Relaxed crystal structures

YNiPt (P63/mmc), relaxed in r2SCAN:
{"group": "P6_3/mmc", "cell": {"a": 4.165, "c": 7.545}, "sites": [["Y", "2a", 0, 0, 0], ["Ni", "2c", "1/3", "2/3", 0.25], ["Pt", "2d", "1/3", "2/3", 0.75]]}

ScNiPt (Pnma), relaxed in r2SCAN:
{"group": "Pnma", "cell": {"a": 6.732, "b": 3.791, "c": 7.563}, "sites": [["Sc", "4c", 0.0401, 0.25, 0.6902], ["Ni", "4c", 0.1119, 0.25, 0.068], ["Pt", "4c", 0.7431, 0.25, 0.116]]}

ZrNiPt (Pnma), relaxed in r2SCAN:
{"group": "Pnma", "cell": {"a": 6.889, "b": 3.744, "c": 7.607}, "sites": [["Zr", "4c", 0.0439, 0.25, 0.7029], ["Ni", "4c", 0.1027, 0.25, 0.0706], ["Pt", "4c", 0.7328, 0.25, 0.1074]]}

NiPtAl (Pnma), relaxed in r2SCAN:
{"group": "Pnma", "cell": {"a": 5.369, "b": 3.802, "c": 7.671}, "sites": [["Pt", "4c", 0.0783, 0.25, 0.7263], ["Ni", "4c", 0.1369, 0.25, 0.0729], ["Al", "4c", 0.6779, 0.25, 0.0968]]}

LaNiBi (P63/mmc), relaxed in r2SCAN:
{"group": "P6_3/mmc", "cell": {"a": 4.517, "c": 8.499}, "sites": [["La", "2a", 0, 0, 0], ["Ni", "2c", "1/3", "2/3", 0.25], ["Bi", "2d", "1/3", "2/3", 0.75]]}

YNiBi (F-43m), relaxed in MS2:
{"group": "F-43m", "cell": {"a": 6.407}, "sites": [["Y", "4a", 0, 0, 0], ["Bi", "4b", 0.5, 0.5, 0.5], ["Ni", "4c", 0.25, 0.25, 0.25]]}

YNiPt (Imma), relaxed in r2SCAN:
{"group": "Imma", "cell": {"a": 5.102, "b": 5.435, "c": 7.293}, "sites": [["Y", "4e", 0, 0.25, 0.6197], ["Pt", "4a", 0, 0, 0], ["Ni", "4c", 0.25, 0.25, 0.25]]}

YNiBi (Pnma), relaxed in r2SCAN:
{"group": "Pnma", "cell": {"a": 7.362, "b": 4.516, "c": 7.731}, "sites": [["Y", "4c", 0.0096, 0.25, 0.7079], ["Bi", "4c", 0.2082, 0.25, 0.0932], ["Ni", "4c", 0.8178, 0.25, 0.0791]]}

YNiBi (P4/nmm), relaxed in r2SCAN:
{"group": "P4/nmm", "origin": 2, "cell": {"a": 4.496, "c": 6.635}, "sites": [["Ni", "2a", 0.75, 0.25, 0], ["Y", "2c", 0.25, 0.25, 0.2727], ["Bi", "2c", 0.25, 0.25, 0.7613]]}
